Relaxed point defects in CdSb2 (I4122)

Each is one defect in a periodic cell, named by the atoms that it adds and removes. Nearby atoms may have rearranged, and its site needn't be the most stable one. Unless it was free, the lattice is the bulk crystal's, which may come from another functional.

One interstitial Hg atom (Cd16HgSb32, charge +2), loosely relaxed in r2SCAN+rVV10:
49
Lattice="-8.6496 8.6496 0 -8.6496 -8.6496 0 -8.6496 0 10.0822" pbc="T T T"
Cd -17.253 0.003 0.037
Sb -13.358 2.129 0.545
Sb -3.847 -2.076 0.583
Sb -4.615 2.187 0.597
Sb -12.555 -2.15 0.662
Cd -8.928 -4.533 1.295
Cd -8.617 4.269 1.277
Sb -10.716 -0.327 1.835
Sb -15.089 0.375 1.93
Sb -6.412 0.421 1.889
Sb -2.095 -0.317 1.95
Cd -6.095 -3.088 2.11
Cd -12.856 -4.354 2.512
Hg -12.14 3.609 2.531
Sb -17.581 -2.146 3.113
Sb -8.948 -2.109 3.151
Sb -16.906 2.142 3.209
Sb -8.226 2.174 3.203
Cd -12.875 0.015 3.742
Cd -4.264 0.101 3.806
Sb -15.035 -4.658 4.388
Sb -10.72 -3.938 4.415
Sb -15.114 3.953 4.476
Sb -10.656 4.773 4.531
Cd -17.225 -0.051 5.065
Cd -8.559 0.007 5.094
Sb -12.525 -2.112 5.646
Sb -13.203 2.201 5.624
Sb -12.603 6.524 5.624
Sb -13.268 -6.426 5.72
Cd -17.262 4.367 6.346
Cd -17.056 -4.273 6.365
Sb -19.412 -0.349 6.897
Sb -10.726 -0.321 6.939
Sb -15.039 0.422 6.88
Sb -15.064 -8.206 6.996
Cd -13.035 4.413 7.526
Cd -12.953 -4.21 7.564
Sb -17.612 -2.128 8.186
Sb -16.866 2.189 8.164
Sb -17.629 6.51 8.238
Sb -16.918 -6.439 8.266
Cd -21.561 -0.102 8.795
Cd -12.941 0.011 8.78
Sb -19.442 -3.915 9.371
Sb -15.092 -4.589 9.512
Sb -15.082 3.983 9.47
Sb -19.413 4.669 9.465
Cd -17.218 0.061 10.044

One interstitial Hg atom (Cd16HgSb32), relaxed in r2SCAN+rVV10:
49
Lattice="-8.6496 8.6496 0 -8.6496 -8.6496 0 -8.6496 0 10.0822" pbc="T T T"
Cd -8.537 -0.077 0.012
Cd -17.236 0.006 0.064
Sb -12.475 -2.122 0.647
Sb -4.668 2.155 0.639
Sb -13.224 2.263 0.621
Sb -3.937 -2.141 0.653
Hg -15.573 -2.321 0.935
Cd -8.608 -4.289 1.252
Cd -8.885 4.07 1.276
Sb -2.094 -0.403 1.943
Sb -10.706 -0.272 1.92
Sb -6.422 0.338 1.928
Sb -15.064 0.602 1.975
Cd -13.015 -4.267 2.507
Cd -13.02 4.405 2.567
Sb -8.997 -2.153 3.165
Sb -8.266 2.092 3.205
Sb -16.973 2.281 3.234
Sb -17.712 -2.262 3.267
Cd -4.264 -0.012 3.812
Cd -12.9 0.072 3.786
Sb -15.128 -4.706 4.419
Sb -10.799 -3.96 4.397
Sb -15.118 4.016 4.507
Sb -10.876 4.59 4.512
Cd -17.308 0.007 5
Cd -8.609 -0.066 5.112
Sb -12.611 -2.137 5.636
Sb -13.33 -6.495 5.679
Sb -13.331 2.168 5.717
Sb -12.645 6.48 5.726
Cd -17.286 -4.359 6.33
Cd -17.346 4.285 6.331
Sb -19.432 -0.373 6.93
Sb -10.815 -0.344 6.941
Sb -15.112 0.285 6.878
Sb -6.447 0.361 6.985
Cd -13.009 -4.285 7.503
Cd -13.028 4.338 7.62
Sb -17.032 1.999 8.091
Sb -16.914 -6.493 8.248
Sb -17.662 -2.19 8.186
Sb -17.655 6.496 8.173
Cd -12.995 -0.01 8.83
Cd -21.575 0.022 8.853
Sb -15.086 -4.658 9.443
Sb -19.412 -4.021 9.448
Sb -15.208 3.769 9.372
Sb -19.472 4.716 9.405
